Relaxed structures: Pm-3m FeRh(110) on P-6m2 NbN(10-10)

2 cells of FeRh(110) on 3 of NbN(10-10), with [001] along [1-210]; the film is strained by +2.1% and −1.2% in the plane and −0.5% along its normal. The learned potential PET-MAD placed the film on the substrate, for up to three pairs of terminations. DFT then relaxed up to 6 Å on each side of the interface, with the rest of the substrate held and the rest of the film rigid, and the same atoms of each slab alone.

The interface (12 Fe, 15 N, 15 Nb and 12 Rh atoms), relaxed in r2SCAN+rVV10:
54
Lattice="0 2.9481 0 -8.6183 0 0 0 0 38.4" pbc="T T F"
Nb -5.746 2.946 7.55
Nb -2.873 2.946 7.55
Nb 0 2.946 7.55
N -7.184 1.471 8.392
N -4.311 1.471 8.392
N -1.439 1.471 8.392
Nb -5.747 1.473 10.076
Nb -2.874 1.473 10.076
Nb -0.001 1.473 10.076
N -7.185 2.947 10.937
N -4.312 2.947 10.937
N -1.439 2.947 10.937
Nb -5.745 0 12.64
Nb -2.873 0 12.64
Nb 0 0 12.64
N -7.182 1.474 13.492
N -4.309 1.474 13.492
N -1.436 1.474 13.492
Nb -5.745 1.473 15.192
Nb -2.873 1.474 15.194
Nb 0 1.474 15.195
N -1.436 0.001 16.032
N -7.18 2.947 16.048
N -4.31 2.947 16.047
Nb -8.61 0.001 17.762
Nb -2.881 0.001 17.758
Nb -5.745 2.945 17.756
N -1.437 1.478 18.377
N -7.149 1.47 18.461
N -4.337 1.469 18.461
Fe -5.777 1.497 20.297
Fe -1.455 1.506 20.29
Rh -7.9 0.041 20.544
Rh -3.641 0.041 20.526
Rh -5.768 0.04 22.526
Rh -1.462 0.035 22.502
Fe -7.929 1.512 22.52
Fe -3.61 1.512 22.512
Rh -7.929 0.037 24.629
Rh -3.611 0.037 24.626
Fe -5.769 1.51 24.614
Fe -1.461 1.51 24.607
Rh -5.769 0.036 26.725
Rh -1.46 0.036 26.725
Fe -7.923 1.51 26.725
Fe -3.614 1.51 26.725
Rh -7.923 0.036 28.825
Rh -3.614 0.036 28.825
Fe -5.769 1.51 28.825
Fe -1.46 1.51 28.825
Rh -5.769 0.036 30.925
Rh -1.46 0.036 30.925
Fe -7.923 1.51 30.925
Fe -3.614 1.51 30.925

The strained slab of Pm-3m FeRh(110) alone (12 Fe and 12 Rh atoms), relaxed in r2SCAN+rVV10:
24
Lattice="0 2.9481 0 -8.6183 0 0 0 0 24" pbc="T T F"
Fe -5.741 1.487 6.692
Fe -1.432 1.487 6.692
Rh -7.898 0.013 6.852
Rh -3.589 0.013 6.852
Rh -5.739 0.013 8.837
Rh -1.429 0.013 8.837
Fe -7.894 1.487 8.826
Fe -3.584 1.487 8.826
Rh -7.893 0.013 10.948
Rh -3.583 0.013 10.948
Fe -5.738 1.487 10.947
Fe -1.429 1.487 10.947
Rh -5.74 0.013 13.05
Rh -1.43 0.013 13.05
Fe -7.894 1.487 13.05
Fe -3.585 1.487 13.05
Rh -7.894 0.013 15.15
Rh -3.585 0.013 15.15
Fe -5.74 1.487 15.15
Fe -1.43 1.487 15.15
Rh -5.74 0.013 17.25
Rh -1.43 0.013 17.25
Fe -7.894 1.487 17.25
Fe -3.585 1.487 17.25
